Relaxed surfaces of ScHfCu2 (Fm-3m)

Miller indices refer to the conventional cell with roughly a = 6.4 Å. A slab's termination, or an adsorbate's site, needn't be the most stable one. Unless it was free, the lattice is the bulk crystal's, which may come from another functional.

A (110) slab (14 Cu, 7 Hf and 7 Sc atoms), relaxed in r2SCAN:
28
Lattice="4.5634 0 0 0 6.4537 0 0 0 28.6903" pbc="T T F"
Sc 0 0 7.284
Hf 0 3.227 7.58
Cu 2.282 1.695 7.726
Cu 2.282 4.759 7.726
Cu 0 1.458 9.56
Cu 0 4.996 9.56
Hf 2.282 0 9.771
Sc 2.282 3.227 9.863
Sc 0 0 12.05
Hf 0 3.227 12.027
Cu 2.282 1.614 12.144
Cu 2.282 4.84 12.144
Hf 2.282 0 14.345
Cu 0 1.692 14.345
Sc 2.282 3.227 14.345
Cu 0 4.761 14.345
Cu 2.282 1.614 16.546
Cu 2.282 4.84 16.546
Sc 0 0 16.641
Hf 0 3.227 16.664
Sc 2.282 3.227 18.828
Hf 2.282 0 18.92
Cu 0 1.458 19.131
Cu 0 4.996 19.131
Cu 2.282 1.695 20.964
Cu 2.282 4.759 20.964
Hf 0 3.227 21.11
Sc 0 0 21.407

A (111) slab (8 Cu, 4 Hf and 4 Sc atoms), relaxed in r2SCAN with the first 6 atoms held:
16
Lattice="4.5634 0 0 -2.2817 3.952 0 0 0 28.9726" pbc="T T F"
Cu 2.282 1.317 12.158
Hf 0 0 13.089
Cu 0 2.635 14.021
Sc 2.282 1.317 14.952
Cu 0 0 15.884
Hf 0 2.635 16.815
Sc 0 0 7.55
Cu 0 2.635 8.551
Hf 2.282 1.317 9.377
Cu 0 0 10.255
Sc 0 2.635 11.261
Cu 2.282 1.317 17.639
Sc 0 0 18.652
Cu 0 2.635 20.214
Hf 2.282 1.317 20.444
Cu 0 0 21.104

A (331) slab (14 Cu, 7 Hf and 7 Sc atoms), relaxed in r2SCAN with the first 10 atoms held:
28
Lattice="4.5634 0 0 2.2817 9.9458 0 0 0 24.9939" pbc="T T F"
Cu 2.282 5.758 10.831
Hf 4.563 4.188 11.201
Cu 2.282 2.617 11.572
Sc 4.563 1.047 11.942
Cu 4.563 9.422 12.312
Hf 2.282 7.852 12.682
Cu 4.563 6.282 13.052
Sc 2.282 4.711 13.422
Cu 4.563 3.141 13.792
Hf 2.282 1.57 14.163
Sc 4.563 0.065 7.624
Cu 4.563 8.4 8.119
Hf 2.282 6.845 8.321
Cu 4.563 5.379 8.805
Sc 2.282 3.64 8.859
Cu 4.563 2.076 9.479
Hf 2.282 0.554 9.76
Cu 2.282 8.857 10.081
Sc 4.563 7.346 10.537
Cu 4.563 0.119 14.622
Sc 4.563 8.282 14.822
Hf 4.563 5.194 15.596
Cu 2.282 3.7 15.822
Cu 2.282 6.549 15.859
Sc 4.563 2.116 16.516
Cu 2.282 0.367 16.56
Hf 2.282 8.907 16.982
Cu 4.563 7.427 17.124

A (100) slab (10 Cu, 5 Hf and 5 Sc atoms), relaxed in r2SCAN with the first 8 atoms held:
20
Lattice="4.5634 0 0 0 4.5634 0 0 0 29.5208" pbc="T T F"
Cu 2.282 0 12.34
Cu 0 2.282 12.34
Sc 0 0 13.954
Hf 2.282 2.282 13.954
Cu 2.282 0 15.567
Cu 0 2.282 15.567
Hf 0 0 17.181
Sc 2.282 2.282 17.181
Sc 0 0 7.439
Hf 2.282 2.282 7.707
Cu 2.282 0 9.058
Cu 0 2.282 9.058
Hf 0 0 10.696
Sc 2.282 2.282 10.774
Cu 2.282 0 18.743
Cu 0 2.282 18.743
Sc 0 0 20.445
Hf 2.282 2.282 20.401
Cu 2.282 0 21.863
Cu 0 2.282 21.863
